Relaxed structures: Pm-3m TiRu(110) on P4/mmm CoPt(100)

3 cells of TiRu(110) on 4 of CoPt(100), with [1-11] along [010]; the film is strained by +0.7% and −1.1% in the plane and +0.2% along its normal. The learned potential PET-MAD placed the film on the substrate, for up to three pairs of terminations. DFT then relaxed up to 6 Å on each side of the interface, with the rest of the substrate held and the rest of the film rigid, and the same atoms of each slab alone.

The interface (20 Co, 20 Pt, 18 Ru and 18 Ti atoms), relaxed in r2SCAN+rVV10:
76
Lattice="5.3438 0 0 0 7.4224 0 0 0 38.4" pbc="T T F"
Co 0 0 6.727
Co 2.672 0 6.727
Co 0 3.711 6.727
Co 2.672 3.711 6.727
Pt 1.336 1.856 8.063
Pt 4.008 1.856 8.063
Pt 1.336 5.567 8.063
Pt 4.008 5.567 8.063
Co 0 0 9.399
Co 2.672 0 9.399
Co 0 3.711 9.399
Co 2.672 3.711 9.399
Pt 1.336 1.856 10.735
Pt 4.008 1.856 10.735
Pt 1.336 5.567 10.735
Pt 4.008 5.567 10.735
Co 0 0 12.07
Co 2.672 0 12.07
Co 0 3.711 12.07
Co 2.672 3.711 12.07
Pt 1.336 1.856 13.406
Pt 4.008 1.856 13.406
Pt 1.336 5.567 13.406
Pt 4.008 5.567 13.406
Co 0.002 0 14.73
Co 0.002 3.709 14.718
Co 2.66 3.715 14.731
Co 2.673 7.42 14.777
Pt 1.336 1.876 16.081
Pt 4.009 1.876 16.071
Pt 1.326 5.544 16.078
Pt 4.01 5.545 16.072
Co 2.671 0.018 17.381
Co 2.701 3.705 17.414
Co 5.283 3.707 17.417
Co 0.002 7.404 17.362
Pt 4.181 1.807 18.768
Pt 1.486 1.854 18.753
Pt 1.167 5.559 18.751
Pt 3.82 5.593 18.764
Ti 1.346 7.409 20.616
Ti 3.013 2.518 20.867
Ti 4.994 4.884 20.859
Ru 4.008 7.412 20.917
Ru 0.34 2.463 21.009
Ru 2.329 4.934 21.005
Ru 2.211 1.23 23.025
Ti 4.892 1.212 22.986
Ru 0.455 6.168 23.023
Ti 3.117 6.184 22.985
Ti 1.33 3.7 23.059
Ru 4.005 3.699 23.098
Ru 0.447 2.453 25.213
Ti 3.12 2.457 25.186
Ru 2.218 4.943 25.213
Ti 4.887 4.941 25.186
Ti 1.332 7.409 25.175
Ru 4.004 7.409 25.2
Ru 2.223 1.223 27.334
Ru 4.005 3.697 27.334
Ru 0.442 6.172 27.334
Ti 4.893 1.224 27.361
Ti 1.331 3.699 27.361
Ti 3.112 6.173 27.361
Ru 0.443 2.461 29.506
Ru 2.224 4.935 29.506
Ru 4.005 7.409 29.506
Ti 3.114 2.465 29.573
Ti 4.895 4.939 29.573
Ti 1.333 7.413 29.573
Ru 2.228 1.222 31.534
Ru 4.01 3.696 31.534
Ru 0.447 6.171 31.534
Ti 4.897 1.23 31.706
Ti 1.335 3.704 31.706
Ti 3.116 6.178 31.706

The strained slab of Pm-3m TiRu(110) alone (18 Ru and 18 Ti atoms), relaxed in r2SCAN+rVV10:
36
Lattice="5.3438 0 0 0 7.4224 0 0 0 24" pbc="T T F"
Ti 3.115 2.461 6.569
Ti 4.898 4.934 6.569
Ti 1.334 7.41 6.569
Ru 0.435 2.466 6.74
Ru 2.217 4.94 6.74
Ru 3.998 7.414 6.74
Ti 4.893 1.224 8.721
Ti 1.331 3.699 8.722
Ti 3.112 6.173 8.721
Ru 2.221 1.224 8.771
Ru 4.003 3.698 8.771
Ru 0.44 6.173 8.771
Ru 0.44 2.461 10.929
Ti 3.111 2.462 10.913
Ru 2.221 4.935 10.929
Ti 4.893 4.936 10.913
Ti 1.33 7.41 10.912
Ru 4.003 7.409 10.929
Ru 2.222 1.224 13.054
Ti 4.892 1.225 13.081
Ti 1.329 3.699 13.081
Ru 4.003 3.698 13.054
Ru 0.441 6.172 13.054
Ti 3.111 6.173 13.081
Ru 0.441 2.461 15.226
Ru 2.223 4.935 15.226
Ru 4.004 7.409 15.226
Ti 3.113 2.465 15.293
Ti 4.894 4.939 15.293
Ti 1.331 7.414 15.293
Ru 2.227 1.223 17.255
Ru 4.008 3.697 17.255
Ru 0.446 6.171 17.255
Ti 4.896 1.23 17.426
Ti 1.333 3.704 17.426
Ti 3.115 6.179 17.426

The interface (20 Co, 20 Pt, 18 Ru and 18 Ti atoms), relaxed in r2SCAN+rVV10:
76
Lattice="5.3438 0 0 0 7.4224 0 0 0 38.4" pbc="T T F"
Pt 1.336 1.856 6.834
Pt 4.008 1.856 6.834
Pt 1.336 5.567 6.834
Pt 4.008 5.567 6.834
Co 0 0 8.17
Co 2.672 0 8.17
Co 0 3.711 8.17
Co 2.672 3.711 8.17
Pt 1.336 1.856 9.506
Pt 4.008 1.856 9.506
Pt 1.336 5.567 9.506
Pt 4.008 5.567 9.506
Co 0 0 10.842
Co 2.672 0 10.842
Co 0 3.711 10.842
Co 2.672 3.711 10.842
Pt 1.336 1.856 12.178
Pt 4.008 1.856 12.178
Pt 1.336 5.567 12.178
Pt 4.008 5.567 12.178
Co 0 0 13.514
Co 2.672 0 13.514
Co 0 3.711 13.514
Co 2.672 3.711 13.514
Pt 1.335 1.86 14.868
Pt 4.007 1.851 14.87
Pt 1.333 5.563 14.864
Pt 4.009 5.57 14.866
Co 2.647 3.714 16.146
Co 2.693 7.419 16.146
Co 0.008 0 16.161
Co 5.331 3.711 16.162
Pt 1.326 1.823 17.579
Pt 4.008 1.888 17.585
Pt 4.015 5.545 17.576
Pt 1.321 5.586 17.572
Co 5.195 0.022 18.723
Co 0.147 3.689 18.727
Co 2.734 3.736 18.687
Co 2.598 7.397 18.681
Ti 2.647 1.843 20.4
Ru 5.323 1.841 20.646
Ti 4.349 4.374 20.688
Ti 0.961 6.721 20.682
Ru 1.682 4.312 20.804
Ru 3.625 6.786 20.794
Ru 1.769 0.601 22.832
Ti 4.436 0.62 22.784
Ti 0.867 3.057 22.789
Ru 3.535 3.075 22.836
Ru 5.323 5.55 22.915
Ti 2.652 5.55 22.873
Ti 2.651 1.838 24.988
Ru 5.323 1.837 25.012
Ru 1.765 4.303 25.027
Ti 4.439 4.306 25
Ti 0.862 6.793 25
Ru 3.536 6.795 25.026
Ru 1.761 0.6 27.148
Ru 3.542 3.074 27.148
Ru 5.324 5.549 27.148
Ti 4.431 0.601 27.175
Ti 0.868 3.075 27.175
Ti 2.649 5.55 27.175
Ru 5.324 1.838 29.32
Ru 1.762 4.312 29.32
Ru 3.543 6.786 29.32
Ti 2.652 1.842 29.387
Ti 4.433 4.316 29.387
Ti 0.87 6.79 29.387
Ru 1.766 0.599 31.349
Ru 3.547 3.073 31.349
Ru 5.329 5.548 31.349
Ti 4.435 0.607 31.52
Ti 0.872 3.081 31.52
Ti 2.654 5.555 31.52
